Relaxed crystal structures

NaCoO2 (R-3m), relaxed in r2SCAN+U:
{"group": "R-3m", "cell": {"a": 2.879, "c": 15.545}, "sites": [["Na", "3a", 0, 0, 0], ["Co", "3b", 0, 0, 0.5], ["O", "6c", 0, 0, 0.2305]]}

AgCoO2 (R-3m), relaxed in r2SCAN+U:
{"group": "R-3m", "cell": {"a": 2.867, "c": 18.382}, "sites": [["Ag", "3a", 0, 0, 0], ["Co", "3b", 0, 0, 0.5], ["O", "6c", 0, 0, 0.1144]]}

KCoO2 (R-3m), relaxed in r2SCAN+U:
{"group": "R-3m", "cell": {"a": 2.955, "c": 17.476}, "sites": [["K", "3a", 0, 0, 0], ["Co", "3b", 0, 0, 0.5], ["O", "6c", 0, 0, 0.2216]]}

CaCo2O4 (P21/m), relaxed in r2SCAN+U:
{"group": "P2_1/m", "cell": {"a": 4.901, "b": 5.651, "c": 5.612, "beta": 105.87}, "sites": [["Ca", "2e", 0.2997, 0.25, 0.4928], ["Co", "2a", 0, 0, 0], ["Co", "2e", 0.5049, 0.25, 0.0086], ["O", "2e", 0.8928, 0.25, 0.1868], ["O", "2e", 0.1155, 0.25, 0.8226], ["O", "4f", 0.3952, -0.003, 0.1917]]}

HgCo2O4 (P21/m), relaxed in r2SCAN+U:
{"group": "P2_1/m", "cell": {"a": 4.88, "b": 5.63, "c": 5.798, "beta": 90.5}, "sites": [["Hg", "2e", 0.2264, 0.25, 0.476], ["Co", "2a", 0, 0, 0], ["Co", "2e", 0.5042, 0.25, -0.0057], ["O", "2e", 0.837, 0.25, 0.1677], ["O", "2e", 0.164, 0.25, 0.8291], ["O", "4f", 0.3331, 0.0121, 0.1715]]}

NaCoO2 (P63/mmc), relaxed in r2SCAN+U:
{"group": "P6_3/mmc", "cell": {"a": 2.877, "c": 20.822}, "sites": [["Na", "2a", 0, 0, 0], ["Na", "2c", "1/3", "2/3", 0.25], ["Co", "4f", "2/3", "1/3", 0.1245], ["O", "4f", "1/3", "2/3", 0.0768], ["O", "4e", 0, 0, 0.1722]]}

BaCo2O4 (P21/m), relaxed in r2SCAN+U:
{"group": "P2_1/m", "cell": {"a": 4.984, "b": 5.739, "c": 6.226, "beta": 104.21}, "sites": [["Ba", "2e", 0.2838, 0.25, 0.4918], ["Co", "2a", 0, 0, 0], ["Co", "2e", 0.5001, 0.25, 0.0034], ["O", "2e", 0.8758, 0.25, 0.1636], ["O", "2e", 0.1133, 0.25, 0.8412], ["O", "4f", 0.3856, -0.003, 0.166]]}
